Relaxed structures: P21/m Zn3Mo2O9(001) on Pnma GeSe(100)

2 cells of Zn3Mo2O9(001) on 6 of GeSe(100), with [100] along [010]; the film is strained by −1.9% and −3.3% in the plane and +2.9% along its normal. The learned potential PET-MAD placed the film on the substrate, for up to three pairs of terminations. DFT then relaxed up to 6 Å on each side of the interface, with the rest of the substrate held and the rest of the film rigid, and the same atoms of each slab alone.

The interface (60 Ge, 24 Mo, 108 O, 60 Se and 36 Zn atoms), relaxed in r2SCAN+rVV10:
288
Lattice="7.5709 0 0 0 13.7133 0 0 0 64" pbc="T T F"
Ge 2.833 2.819 7.6
Ge 6.619 2.819 7.6
Ge 2.833 7.39 7.6
Ge 6.619 7.39 7.6
Ge 2.833 11.962 7.6
Ge 6.619 11.962 7.6
Se 0.943 4.536 7.812
Se 4.729 4.536 7.812
Se 0.943 9.107 7.812
Se 4.729 9.107 7.812
Se 0.943 13.678 7.812
Se 4.729 13.678 7.812
Se 2.837 2.262 10.073
Se 6.622 2.262 10.073
Se 2.837 6.833 10.073
Se 6.622 6.833 10.073
Se 2.837 11.404 10.073
Se 6.622 11.404 10.073
Ge 0.944 0.552 10.288
Ge 4.729 0.552 10.288
Ge 0.944 5.123 10.288
Ge 4.729 5.123 10.288
Ge 0.944 9.694 10.288
Ge 4.729 9.694 10.288
Ge 2.839 4.04 13.116
Ge 6.625 4.04 13.116
Ge 2.839 8.611 13.116
Ge 6.625 8.611 13.116
Ge 2.839 13.182 13.116
Ge 6.625 13.182 13.116
Se 0.946 2.337 13.384
Se 4.732 2.337 13.384
Se 0.946 6.908 13.384
Se 4.732 6.908 13.384
Se 0.946 11.479 13.384
Se 4.732 11.479 13.384
Se 2.839 0.052 15.612
Se 6.625 0.052 15.612
Se 2.839 4.623 15.612
Se 6.625 4.623 15.612
Se 2.839 9.194 15.612
Se 6.625 9.194 15.612
Ge 0.946 1.754 15.88
Ge 4.732 1.754 15.88
Ge 0.946 6.325 15.88
Ge 4.732 6.325 15.88
Ge 0.946 10.896 15.88
Ge 4.732 10.896 15.88
Ge 2.839 2.817 18.568
Ge 6.625 2.817 18.568
Ge 2.839 7.388 18.568
Ge 6.625 7.388 18.568
Ge 2.839 11.959 18.568
Ge 6.625 11.959 18.568
Se 0.946 4.519 18.836
Se 4.732 4.519 18.836
Se 0.946 9.091 18.836
Se 4.732 9.091 18.836
Se 0.946 13.662 18.836
Se 4.732 13.662 18.836
Se 2.839 2.234 21.064
Se 6.625 2.234 21.064
Se 2.839 6.805 21.064
Se 6.625 6.805 21.064
Se 2.839 11.376 21.064
Se 6.625 11.376 21.064
Ge 0.946 0.531 21.332
Ge 4.732 0.531 21.332
Ge 0.946 5.103 21.332
Ge 4.732 5.103 21.332
Ge 0.946 9.674 21.332
Ge 4.732 9.674 21.332
Ge 2.839 4.04 24.02
Ge 6.625 4.04 24.02
Ge 2.839 8.611 24.02
Ge 6.625 8.611 24.02
Ge 2.839 13.182 24.02
Ge 6.625 13.182 24.02
Se 0.946 2.337 24.288
Se 4.732 2.337 24.288
Se 0.946 6.908 24.288
Se 4.732 6.908 24.288
Se 0.946 11.479 24.288
Se 4.732 11.479 24.288
Se 2.839 0.052 26.517
Se 6.625 0.052 26.517
Se 2.839 4.623 26.517
Se 6.625 4.623 26.517
Se 2.839 9.194 26.517
Se 6.625 9.194 26.517
Ge 0.946 1.754 26.784
Ge 4.732 1.754 26.784
Ge 0.946 6.325 26.784
Ge 4.732 6.325 26.784
Ge 0.946 10.896 26.784
Ge 4.732 10.896 26.784
Ge 2.866 12.068 29.405
Ge 2.813 7.414 29.52
Ge 6.62 12.01 29.533
Se 4.769 0.007 29.627
Ge 2.864 2.817 29.595
Ge 6.651 7.403 29.581
Ge 6.62 2.739 29.737
Se 0.932 0.018 29.808
Se 0.94 4.484 29.839
Se 0.95 9.136 29.802
Se 4.739 9.108 29.782
Se 4.758 4.514 29.869
Se 2.871 11.466 31.892
Se 2.807 6.835 32.003
Se 2.883 2.121 32.082
Se 6.641 6.875 32.072
Se 6.63 11.392 32.082
Se 6.634 2.212 32.245
Ge 4.715 9.747 32.211
Ge 4.774 0.374 32.339
Ge 0.942 0.475 32.31
Ge 0.935 5.094 32.301
Ge 4.754 5.215 32.292
Ge 1.013 9.736 32.29
O 4.201 0.458 34.587
Zn 3.489 2.215 34.783
O 4.263 7.285 34.789
Zn 3.624 9.012 34.785
O 2.849 10.693 34.824
Zn 3.513 12.427 34.802
O 2.791 3.934 34.865
Zn 3.585 5.583 34.91
O 7.281 0.447 35.919
O 7.354 7.287 35.928
O 5.05 2.444 36.247
Zn 5.358 0.457 36.258
O 5.173 5.256 36.327
Zn 5.448 7.313 36.314
O 5.187 9.364 36.269
O 5.062 12.176 36.279
O 2.173 1.83 36.422
O 2.177 12.76 36.415
O 2.208 8.71 36.521
Zn 1.923 3.88 36.586
O 2.21 5.907 36.601
Zn 1.955 10.715 36.559
O 0 3.757 36.788
O 0.017 10.846 36.753
Mo 1.18 0.439 36.881
Mo 1.208 7.318 36.957
Mo 5.846 3.808 37.075
Mo 5.865 10.788 37.06
O 5.318 0.461 38.267
O 5.313 7.321 38.271
O 2.519 3.842 38.459
O 2.513 10.76 38.455
O 0.821 0.445 38.597
O 0.738 7.351 38.648
O 5.564 3.81 38.8
O 5.594 10.739 38.788
Mo 5.059 0.441 40.003
Mo 5.059 7.298 40.003
Mo 2.104 3.879 40.16
Mo 2.104 10.736 40.16
O 3.338 0.47 40.324
O 3.338 7.327 40.324
Zn 1.409 0.451 40.505
Zn 1.409 7.308 40.505
O 1.125 2.485 40.619
O 1.128 5.289 40.62
O 1.125 9.342 40.619
O 1.128 12.145 40.62
O 5.793 1.833 40.805
Zn 5.482 3.867 40.756
O 5.812 5.889 40.779
O 5.793 8.69 40.805
Zn 5.482 10.723 40.756
O 5.812 12.746 40.779
O 3.568 3.837 41.132
O 3.568 10.693 41.132
O 0.569 0.446 42.287
Zn 7.356 2.157 42.347
Zn 7.357 5.583 42.343
O 0.569 7.303 42.287
Zn 7.356 9.014 42.347
Zn 7.357 12.439 42.343
O 6.567 3.867 42.402
O 6.567 10.724 42.402
O 3.571 0.471 43.559
O 3.571 7.328 43.559
Zn 1.658 0.446 43.933
O 1.348 2.478 43.885
O 1.323 5.279 43.909
Zn 1.658 7.303 43.933
O 1.348 9.335 43.885
O 1.323 12.136 43.909
O 6.017 1.832 44.074
O 6.009 5.884 44.07
O 6.017 8.688 44.074
O 6.009 12.74 44.07
Zn 5.729 3.864 44.187
Zn 5.729 10.721 44.187
O 3.801 3.851 44.367
O 3.801 10.707 44.367
Mo 5.036 0.437 44.53
Mo 5.036 7.293 44.53
Mo 2.08 3.873 44.686
Mo 2.08 10.729 44.686
O 1.547 0.446 45.896
O 1.547 7.303 45.896
O 6.306 3.874 46.078
O 6.306 10.73 46.078
O 4.652 0.443 46.247
O 4.652 7.3 46.247
O 1.837 3.866 46.427
O 1.837 10.722 46.427
Mo 1.306 0.441 47.637
Mo 1.306 7.298 47.637
Mo 5.923 3.879 47.794
Mo 5.923 10.736 47.794
O 7.156 0.47 47.957
O 7.156 7.327 47.957
Zn 5.227 0.451 48.138
Zn 5.227 7.308 48.138
O 4.943 2.485 48.252
O 4.946 5.289 48.254
O 4.943 9.342 48.252
O 4.946 12.145 48.254
O 2.04 1.833 48.438
Zn 1.729 3.867 48.389
O 2.06 5.889 48.413
O 2.04 8.69 48.438
Zn 1.729 10.723 48.389
O 2.06 12.746 48.413
O 7.386 3.837 48.765
O 7.386 10.693 48.765
O 4.387 0.446 49.921
O 4.387 7.303 49.921
Zn 3.604 2.157 49.981
O 2.814 3.867 50.036
Zn 3.604 5.583 49.976
Zn 3.604 9.014 49.981
O 2.814 10.724 50.036
Zn 3.604 12.439 49.976
O 7.389 0.471 51.193
O 7.389 7.328 51.193
O 5.179 2.462 51.464
O 5.183 5.291 51.455
O 5.179 9.319 51.464
O 5.183 12.148 51.455
Zn 5.467 0.448 51.591
Zn 5.467 7.304 51.591
O 2.282 5.899 51.724
O 2.282 12.755 51.724
O 2.301 1.85 51.762
O 2.301 8.707 51.762
O 0.106 3.874 51.867
Zn 2.046 3.874 51.881
O 0.106 10.731 51.867
Zn 2.046 10.73 51.881
Mo 1.292 0.448 52.148
Mo 1.292 7.304 52.148
Mo 5.96 3.878 52.182
Mo 5.96 10.735 52.182
O 5.364 0.445 53.573
O 5.364 7.302 53.573
O 2.416 3.893 53.831
O 2.416 10.75 53.831
O 0.861 0.424 53.851
O 5.706 3.882 53.906
O 0.861 7.281 53.851
O 5.706 10.739 53.906
Mo 5.231 0.445 55.329
Mo 5.231 7.302 55.329
Mo 2.156 3.879 55.57
Mo 2.156 10.736 55.57
Zn 1.574 0.447 55.657
O 3.514 0.444 55.709
Zn 1.574 7.303 55.657
O 3.514 7.3 55.709
Zn 5.586 3.873 55.825
Zn 5.586 10.73 55.825
O 5.944 1.93 56.01
O 1.305 2.378 56.026
O 5.943 5.817 56.011
O 5.944 8.787 56.01
O 1.305 9.235 56.026
O 5.943 12.674 56.011
O 1.308 5.374 56.05
O 1.308 12.231 56.05
O 3.727 3.868 56.36
O 3.727 10.725 56.36

The strained slab of P21/m Zn3Mo2O9(001) alone (24 Mo, 108 O and 36 Zn atoms), relaxed in r2SCAN+rVV10:
168
Lattice="7.5709 0 0 0 13.7133 0 0 0 35.84" pbc="T T F"
O 4.192 0.447 7.082
O 4.193 7.304 7.082
O 2.871 3.877 7.179
O 2.871 10.733 7.179
Zn 3.549 2.165 7.252
Zn 3.549 5.588 7.253
Zn 3.549 9.022 7.252
Zn 3.548 12.444 7.253
O 7.298 0.443 8.341
O 7.298 7.3 8.341
Zn 5.373 0.447 8.665
O 5.125 2.473 8.679
O 5.111 5.28 8.703
Zn 5.373 7.304 8.665
O 5.124 9.33 8.68
O 5.11 12.137 8.704
O 2.169 1.853 8.883
Zn 1.96 3.878 8.933
O 2.174 5.904 8.89
O 2.17 8.71 8.884
Zn 1.96 10.735 8.933
O 2.174 12.76 8.89
O 0.024 3.885 9.132
O 0.024 10.742 9.128
Mo 1.178 0.449 9.323
Mo 1.178 7.306 9.323
Mo 5.877 3.873 9.464
Mo 5.877 10.73 9.464
O 5.321 0.457 10.657
O 5.321 7.314 10.657
O 2.525 3.88 10.843
O 2.525 10.737 10.843
O 0.769 0.455 11.027
O 0.769 7.311 11.027
O 5.624 3.854 11.194
O 5.627 10.71 11.194
Mo 5.073 0.441 12.393
Mo 5.073 7.298 12.393
Mo 2.119 3.879 12.55
Mo 2.119 10.736 12.55
O 3.352 0.47 12.713
O 3.352 7.327 12.713
Zn 1.423 0.451 12.894
Zn 1.423 7.308 12.894
O 1.139 2.485 13.008
O 1.143 5.288 13.01
O 1.139 9.342 13.008
O 1.143 12.145 13.01
Zn 5.496 3.866 13.146
Zn 5.496 10.723 13.146
O 5.807 1.833 13.195
O 5.827 5.889 13.169
O 5.807 8.69 13.195
O 5.827 12.745 13.169
O 3.582 3.836 13.521
O 3.582 10.693 13.521
O 0.583 0.446 14.677
Zn 7.371 2.157 14.737
Zn 7.371 5.582 14.732
O 0.583 7.302 14.677
Zn 7.371 9.013 14.737
Zn 7.371 12.439 14.732
O 6.581 3.867 14.792
O 6.581 10.724 14.792
O 3.586 0.471 15.949
O 3.586 7.327 15.949
Zn 1.672 0.446 16.322
O 1.362 2.478 16.275
O 1.337 5.279 16.299
Zn 1.672 7.302 16.322
O 1.362 9.334 16.275
O 1.337 12.136 16.299
O 6.031 1.831 16.463
O 6.023 5.883 16.46
O 6.031 8.688 16.463
O 6.023 12.74 16.46
Zn 5.743 3.864 16.577
Zn 5.743 10.721 16.577
O 3.815 3.85 16.756
O 3.815 10.707 16.756
Mo 5.05 0.436 16.919
Mo 5.05 7.293 16.919
Mo 2.094 3.872 17.076
Mo 2.094 10.729 17.076
O 1.561 0.446 18.286
O 1.561 7.302 18.286
O 6.32 3.873 18.467
O 6.32 10.73 18.467
O 4.666 0.443 18.636
O 4.666 7.299 18.636
O 1.852 3.865 18.816
O 1.852 10.722 18.816
Mo 1.32 0.441 20.026
Mo 1.32 7.298 20.026
Mo 5.937 3.879 20.183
Mo 5.937 10.736 20.183
O 7.17 0.47 20.347
O 7.17 7.327 20.347
Zn 5.241 0.451 20.528
Zn 5.241 7.308 20.528
O 4.957 2.485 20.642
O 4.96 5.288 20.643
O 4.957 9.342 20.642
O 4.96 12.145 20.643
O 2.054 1.833 20.828
Zn 1.743 3.866 20.779
O 2.074 5.889 20.802
O 2.054 8.69 20.828
Zn 1.743 10.723 20.779
O 2.074 12.745 20.802
O 7.4 3.836 21.154
O 7.4 10.693 21.154
O 4.401 0.446 22.31
O 4.401 7.302 22.31
Zn 3.618 2.157 22.37
O 2.828 3.867 22.425
Zn 3.618 5.582 22.366
Zn 3.618 9.013 22.37
O 2.828 10.724 22.425
Zn 3.618 12.439 22.366
O 7.404 0.471 23.582
O 7.404 7.327 23.582
O 5.197 5.291 23.844
O 5.197 12.148 23.844
O 5.193 2.462 23.854
O 5.193 9.318 23.854
Zn 5.481 0.447 23.981
Zn 5.481 7.304 23.981
O 2.296 5.898 24.114
O 2.296 12.755 24.114
O 2.315 1.849 24.152
O 2.315 8.706 24.152
O 0.12 3.874 24.256
Zn 2.06 3.873 24.27
O 0.12 10.73 24.256
Zn 2.06 10.73 24.27
Mo 1.306 0.447 24.538
Mo 1.306 7.304 24.538
Mo 5.974 3.878 24.572
Mo 5.974 10.734 24.572
O 5.378 0.445 25.962
O 5.378 7.301 25.962
O 0.875 0.424 26.24
O 2.43 3.893 26.22
O 0.875 7.281 26.24
O 2.43 10.749 26.22
O 5.72 3.882 26.295
O 5.72 10.738 26.295
Mo 5.245 0.445 27.718
Mo 5.245 7.302 27.718
Zn 1.588 0.446 28.047
Mo 2.17 3.879 27.96
Zn 1.588 7.303 28.047
Mo 2.17 10.736 27.96
O 3.528 0.443 28.098
O 3.528 7.3 28.098
Zn 5.6 3.873 28.214
Zn 5.6 10.729 28.214
O 5.958 1.93 28.4
O 1.319 2.378 28.416
O 1.323 5.374 28.44
O 5.957 5.817 28.401
O 5.958 8.787 28.4
O 1.319 9.234 28.416
O 1.323 12.231 28.44
O 5.957 12.674 28.401
O 3.741 3.868 28.75
O 3.741 10.725 28.75

The interface (60 Ge, 24 Mo, 108 O, 60 Se and 36 Zn atoms), relaxed in r2SCAN+rVV10:
288
Lattice="7.5709 0 0 0 13.7133 0 0 0 64" pbc="T T F"
Ge 2.833 2.819 7.52
Ge 6.619 2.819 7.52
Ge 2.833 7.39 7.52
Ge 6.619 7.39 7.52
Ge 2.833 11.962 7.52
Ge 6.619 11.962 7.52
Se 0.943 4.536 7.732
Se 4.729 4.536 7.732
Se 0.943 9.107 7.732
Se 4.729 9.107 7.732
Se 0.943 13.678 7.732
Se 4.729 13.678 7.732
Se 2.837 2.262 9.992
Se 6.622 2.262 9.992
Se 2.837 6.833 9.992
Se 6.622 6.833 9.992
Se 2.837 11.404 9.992
Se 6.622 11.404 9.992
Ge 0.944 0.552 10.208
Ge 4.729 0.552 10.208
Ge 0.944 5.123 10.208
Ge 4.729 5.123 10.208
Ge 0.944 9.694 10.208
Ge 4.729 9.694 10.208
Ge 2.839 4.04 13.036
Ge 6.625 4.04 13.036
Ge 2.839 8.611 13.036
Ge 6.625 8.611 13.036
Ge 2.839 13.182 13.036
Ge 6.625 13.182 13.036
Se 0.946 2.337 13.304
Se 4.732 2.337 13.304
Se 0.946 6.908 13.304
Se 4.732 6.908 13.304
Se 0.946 11.479 13.304
Se 4.732 11.479 13.304
Se 2.839 0.052 15.532
Se 6.625 0.052 15.532
Se 2.839 4.623 15.532
Se 6.625 4.623 15.532
Se 2.839 9.194 15.532
Se 6.625 9.194 15.532
Ge 0.946 1.754 15.8
Ge 4.732 1.754 15.8
Ge 0.946 6.325 15.8
Ge 4.732 6.325 15.8
Ge 0.946 10.896 15.8
Ge 4.732 10.896 15.8
Ge 2.839 2.817 18.488
Ge 6.625 2.817 18.488
Ge 2.839 7.388 18.488
Ge 6.625 7.388 18.488
Ge 2.839 11.959 18.488
Ge 6.625 11.959 18.488
Se 0.946 4.519 18.756
Se 4.732 4.519 18.756
Se 0.946 9.091 18.756
Se 4.732 9.091 18.756
Se 0.946 13.662 18.756
Se 4.732 13.662 18.756
Se 2.839 2.234 20.984
Se 6.625 2.234 20.984
Se 2.839 6.805 20.984
Se 6.625 6.805 20.984
Se 2.839 11.376 20.984
Se 6.625 11.376 20.984
Ge 0.946 0.531 21.252
Ge 4.732 0.531 21.252
Ge 0.946 5.103 21.252
Ge 4.732 5.103 21.252
Ge 0.946 9.674 21.252
Ge 4.732 9.674 21.252
Ge 2.839 4.04 23.94
Ge 6.625 4.04 23.94
Ge 2.839 8.611 23.94
Ge 6.625 8.611 23.94
Ge 2.839 13.182 23.94
Ge 6.625 13.182 23.94
Se 0.946 2.337 24.208
Se 4.732 2.337 24.208
Se 0.946 6.908 24.208
Se 4.732 6.908 24.208
Se 0.946 11.479 24.208
Se 4.732 11.479 24.208
Se 2.839 0.052 26.436
Se 6.625 0.052 26.436
Se 2.839 4.623 26.436
Se 6.625 4.623 26.436
Se 2.839 9.194 26.436
Se 6.625 9.194 26.436
Ge 0.946 1.754 26.704
Ge 4.732 1.754 26.704
Ge 0.946 6.325 26.704
Ge 4.732 6.325 26.704
Ge 0.946 10.896 26.704
Ge 4.732 10.896 26.704
Ge 6.635 2.845 29.502
Ge 2.862 2.854 29.466
Ge 6.621 7.395 29.473
Ge 2.846 11.943 29.498
Ge 2.823 7.398 29.563
Ge 6.661 11.945 29.572
Se 4.758 13.657 29.59
Se 0.957 4.557 29.718
Se 0.945 9.117 29.688
Se 4.727 9.103 29.732
Se 4.741 4.567 29.765
Se 0.968 13.666 29.839
Se 2.906 2.281 31.943
Se 6.635 2.244 31.989
Se 6.63 6.839 31.965
Se 2.867 11.374 31.982
Ge 4.747 0.469 32.065
Se 2.786 6.803 32.094
Se 6.626 11.357 32.082
Ge 0.899 5.065 32.215
Ge 0.973 9.638 32.18
Ge 4.729 9.63 32.221
Ge 1.01 0.627 32.288
Ge 4.741 5.137 32.257
O 4.564 7.229 34.794
O 4.435 0.435 34.852
O 2.219 2.351 35.142
O 2.32 5.292 35.085
O 6.987 5.75 35.097
O 6.953 8.786 35.059
O 2.312 9.208 35.069
Zn 2.508 0.389 35.235
O 6.915 1.884 35.165
Zn 2.653 7.253 35.161
O 2.205 12.15 35.167
O 6.886 12.665 35.202
Zn 6.666 3.829 35.442
O 4.705 10.741 35.412
Zn 6.655 10.712 35.429
O 4.718 3.762 35.468
Mo 6.144 7.267 35.553
Mo 6.01 0.43 35.654
Mo 2.992 3.809 35.814
Mo 2.989 10.686 35.805
O 2.586 7.263 37.13
O 2.522 0.406 37.184
O 7.356 3.824 37.273
O 5.894 7.29 37.288
O 7.353 10.662 37.262
O 5.736 0.446 37.386
O 2.822 3.842 37.562
O 2.855 10.643 37.557
Mo 2.291 0.401 38.91
Mo 2.318 7.258 38.856
Mo 6.944 3.845 38.978
Mo 6.946 10.685 38.972
O 0.573 0.396 39.239
O 0.598 7.255 39.172
Zn 6.214 0.405 39.286
Zn 6.23 7.262 39.26
O 5.953 2.445 39.424
O 5.937 5.25 39.373
O 5.959 9.277 39.409
O 5.936 12.08 39.377
Zn 2.766 3.835 39.54
Zn 2.767 10.682 39.537
O 3.072 1.816 39.64
O 3.091 5.851 39.606
O 3.086 8.666 39.615
O 3.079 12.699 39.627
O 0.847 3.861 39.932
O 0.847 10.717 39.932
O 5.419 0.394 41.088
Zn 4.636 2.115 41.144
Zn 4.636 5.54 41.148
O 5.419 7.251 41.088
Zn 4.636 8.971 41.144
Zn 4.636 12.397 41.148
O 3.846 3.83 41.203
O 3.846 10.686 41.203
O 0.851 0.369 42.36
O 0.851 7.226 42.36
Zn 6.508 0.394 42.733
O 6.173 2.418 42.71
O 6.198 5.219 42.686
Zn 6.508 7.251 42.733
O 6.173 9.274 42.71
O 6.198 12.076 42.686
O 3.288 1.813 42.871
O 3.296 5.865 42.874
O 3.288 8.67 42.871
O 3.296 12.722 42.874
Zn 3.008 3.833 42.988
Zn 3.008 10.69 42.988
O 1.08 3.846 43.167
O 1.08 10.703 43.167
Mo 2.315 0.404 43.331
Mo 2.315 7.26 43.331
Mo 6.93 3.824 43.487
Mo 6.93 10.681 43.487
O 6.397 0.395 44.697
O 6.397 7.251 44.697
O 3.585 3.823 44.879
O 3.585 10.68 44.879
O 1.931 0.397 45.047
O 1.931 7.254 45.047
O 6.688 3.831 45.227
O 6.688 10.688 45.227
Mo 6.156 0.399 46.437
Mo 6.156 7.256 46.437
Mo 3.202 3.818 46.594
Mo 3.202 10.675 46.594
O 4.435 0.37 46.758
O 4.435 7.227 46.758
Zn 2.506 0.389 46.939
Zn 2.506 7.246 46.939
O 2.226 2.409 47.054
O 2.222 5.212 47.053
O 2.226 9.265 47.054
O 2.222 12.068 47.053
O 6.91 1.808 47.213
Zn 6.579 3.83 47.19
O 6.89 5.864 47.239
O 6.91 8.665 47.213
Zn 6.579 10.687 47.19
O 6.89 12.72 47.239
O 4.665 3.861 47.566
O 4.665 10.717 47.566
O 1.666 0.394 48.721
O 1.666 7.251 48.721
Zn 0.883 2.115 48.777
O 0.093 3.83 48.836
Zn 0.883 5.54 48.781
Zn 0.883 8.971 48.777
O 0.093 10.686 48.836
Zn 0.883 12.397 48.781
O 4.669 0.369 49.993
O 4.669 7.226 49.993
O 2.421 2.418 50.343
O 2.445 5.219 50.319
O 2.421 9.274 50.343
O 2.445 12.076 50.319
Zn 2.756 0.394 50.367
Zn 2.756 7.251 50.367
O 7.106 1.813 50.504
O 7.114 5.865 50.508
O 7.106 8.67 50.504
O 7.114 12.722 50.508
Zn 6.826 3.833 50.621
Zn 6.826 10.69 50.621
O 4.898 3.846 50.8
O 4.898 10.703 50.8
Mo 6.133 0.404 50.964
Mo 6.133 7.26 50.964
Mo 3.177 3.824 51.12
Mo 3.177 10.681 51.12
O 2.604 0.383 52.319
O 2.604 7.239 52.319
O 7.495 3.836 52.479
O 7.495 10.693 52.479
O 5.725 0.407 52.669
O 5.725 7.264 52.669
O 2.946 3.841 52.855
O 2.946 10.698 52.855
Mo 2.374 0.4 54.053
Mo 2.374 7.257 54.053
Mo 7.074 3.83 54.181
Mo 7.074 10.687 54.181
O 0.66 0.41 54.401
O 0.66 7.266 54.401
Zn 6.298 0.401 54.578
O 6.088 2.423 54.613
O 6.087 5.236 54.616
Zn 6.298 7.258 54.578
O 6.088 9.28 54.613
O 6.087 12.093 54.616
O 3.131 1.81 54.812
Zn 2.873 3.832 54.849
O 3.122 5.856 54.837
O 3.131 8.667 54.812
Zn 2.873 10.689 54.849
O 3.122 12.712 54.837
O 0.951 3.832 55.166
O 0.951 10.688 55.166
O 5.371 0.402 56.323
Zn 4.712 2.118 56.273
Zn 4.71 5.544 56.275
O 5.371 7.259 56.323
Zn 4.712 8.975 56.273
Zn 4.71 12.4 56.275
O 4.063 3.829 56.424
O 4.063 10.686 56.424

The strained slab of P21/m Zn3Mo2O9(001) alone (24 Mo, 108 O and 36 Zn atoms), relaxed in r2SCAN+rVV10:
168
Lattice="7.5709 0 0 0 13.7133 0 0 0 35.84" pbc="T T F"
O 4.514 0.397 7.08
O 4.516 7.254 7.076
O 6.934 1.898 7.396
O 2.301 2.344 7.442
O 2.3 5.312 7.443
O 6.937 5.758 7.41
O 6.935 8.755 7.396
O 2.301 9.2 7.442
O 2.3 12.167 7.443
O 6.936 12.615 7.41
Zn 2.654 0.399 7.615
Zn 2.655 7.256 7.614
O 4.729 3.829 7.779
Zn 6.67 3.827 7.784
O 4.729 10.685 7.779
Zn 6.67 10.684 7.783
Mo 6.084 0.402 7.873
Mo 6.084 7.258 7.872
Mo 3.008 3.828 8.134
Mo 3.008 10.684 8.134
O 2.543 0.399 9.537
O 2.556 7.257 9.538
O 5.826 0.412 9.612
O 7.381 3.814 9.595
O 5.823 7.268 9.611
O 7.381 10.671 9.595
O 2.853 3.827 9.887
O 2.853 10.682 9.887
Mo 2.278 0.399 11.26
Mo 6.951 3.83 11.298
Mo 2.28 7.255 11.258
Mo 6.951 10.686 11.298
O 0.559 0.396 11.57
Zn 6.191 0.397 11.566
O 0.559 7.252 11.559
Zn 6.191 7.254 11.565
O 5.953 2.425 11.719
O 5.934 5.228 11.687
O 5.953 9.281 11.719
O 5.934 12.084 11.687
Zn 2.773 3.829 11.862
Zn 2.773 10.686 11.862
O 3.062 1.812 11.986
O 3.066 5.846 11.987
O 3.059 8.669 11.989
O 3.067 12.702 11.985
O 0.853 3.855 12.256
O 0.853 10.711 12.256
O 5.425 0.389 13.412
O 5.425 7.245 13.412
Zn 4.641 2.109 13.467
O 3.851 3.824 13.527
Zn 4.641 5.535 13.472
Zn 4.641 8.966 13.467
O 3.851 10.681 13.527
Zn 4.641 12.391 13.472
O 0.856 0.364 14.683
O 0.856 7.221 14.683
O 6.179 2.412 15.034
O 6.204 5.214 15.009
O 6.179 9.269 15.034
O 6.204 12.07 15.009
Zn 6.514 0.389 15.057
Zn 6.514 7.245 15.057
O 3.293 1.808 15.195
O 3.302 5.86 15.198
O 3.293 8.665 15.195
O 3.302 12.717 15.198
Zn 3.014 3.827 15.311
Zn 3.014 10.684 15.311
O 1.086 3.841 15.491
O 1.086 10.697 15.491
Mo 2.32 0.398 15.654
Mo 2.32 7.255 15.654
Mo 6.936 3.819 15.811
Mo 6.936 10.675 15.811
O 6.402 0.389 17.021
O 6.402 7.246 17.021
O 3.591 3.818 17.202
O 3.591 10.674 17.202
O 1.937 0.392 17.371
O 1.937 7.248 17.371
O 6.693 3.826 17.551
O 6.693 10.683 17.551
Mo 6.162 0.394 18.761
Mo 6.162 7.25 18.761
Mo 3.207 3.812 18.918
Mo 3.207 10.669 18.918
O 4.441 0.364 19.081
O 4.441 7.221 19.081
Zn 2.512 0.383 19.263
Zn 2.512 7.24 19.263
O 2.231 2.403 19.378
O 2.228 5.206 19.377
O 2.231 9.26 19.378
O 2.228 12.063 19.377
O 6.915 1.802 19.537
Zn 6.584 3.825 19.514
O 6.915 8.659 19.537
Zn 6.584 10.681 19.514
O 6.895 5.858 19.563
O 6.895 12.715 19.563
O 4.671 3.855 19.889
O 4.671 10.711 19.889
O 1.672 0.389 21.045
O 1.672 7.245 21.045
Zn 0.888 2.109 21.101
Zn 0.888 5.535 21.105
Zn 0.888 8.966 21.101
Zn 0.888 12.391 21.105
O 0.099 3.824 21.16
O 0.099 10.681 21.16
O 4.674 0.364 22.317
O 4.674 7.221 22.317
O 2.451 5.214 22.643
O 2.451 12.07 22.643
Zn 2.761 0.389 22.691
O 2.426 2.412 22.667
Zn 2.761 7.245 22.691
O 2.426 9.269 22.667
O 7.111 1.808 22.828
O 7.12 5.86 22.832
O 7.111 8.665 22.828
O 7.12 12.717 22.832
Zn 6.832 3.827 22.945
Zn 6.832 10.684 22.945
O 4.904 3.841 23.124
O 4.904 10.697 23.124
Mo 6.138 0.398 23.288
Mo 6.138 7.255 23.288
Mo 3.183 3.819 23.444
Mo 3.183 10.675 23.444
O 2.609 0.377 24.643
O 2.609 7.234 24.643
O 7.501 3.831 24.802
O 7.501 10.687 24.802
O 5.73 0.402 24.992
O 5.73 7.258 24.992
O 2.952 3.835 25.178
O 2.952 10.692 25.178
Mo 2.379 0.395 26.377
Mo 2.379 7.251 26.377
Mo 7.08 3.825 26.505
Mo 7.08 10.681 26.505
O 0.666 0.404 26.724
O 0.666 7.261 26.724
Zn 6.303 0.395 26.901
O 6.094 2.417 26.937
O 6.093 5.231 26.939
Zn 6.303 7.252 26.901
O 6.094 9.274 26.937
O 6.093 12.087 26.939
O 3.137 1.804 27.136
O 3.137 8.661 27.136
Zn 2.878 3.826 27.173
O 3.127 5.85 27.16
Zn 2.878 10.683 27.173
O 3.127 12.707 27.16
O 0.957 3.826 27.489
O 0.957 10.683 27.489
O 5.376 0.397 28.646
Zn 4.717 2.113 28.597
Zn 4.715 5.538 28.599
O 5.376 7.253 28.646
Zn 4.717 8.969 28.597
Zn 4.715 12.395 28.599
O 4.069 3.824 28.747
O 4.069 10.68 28.747
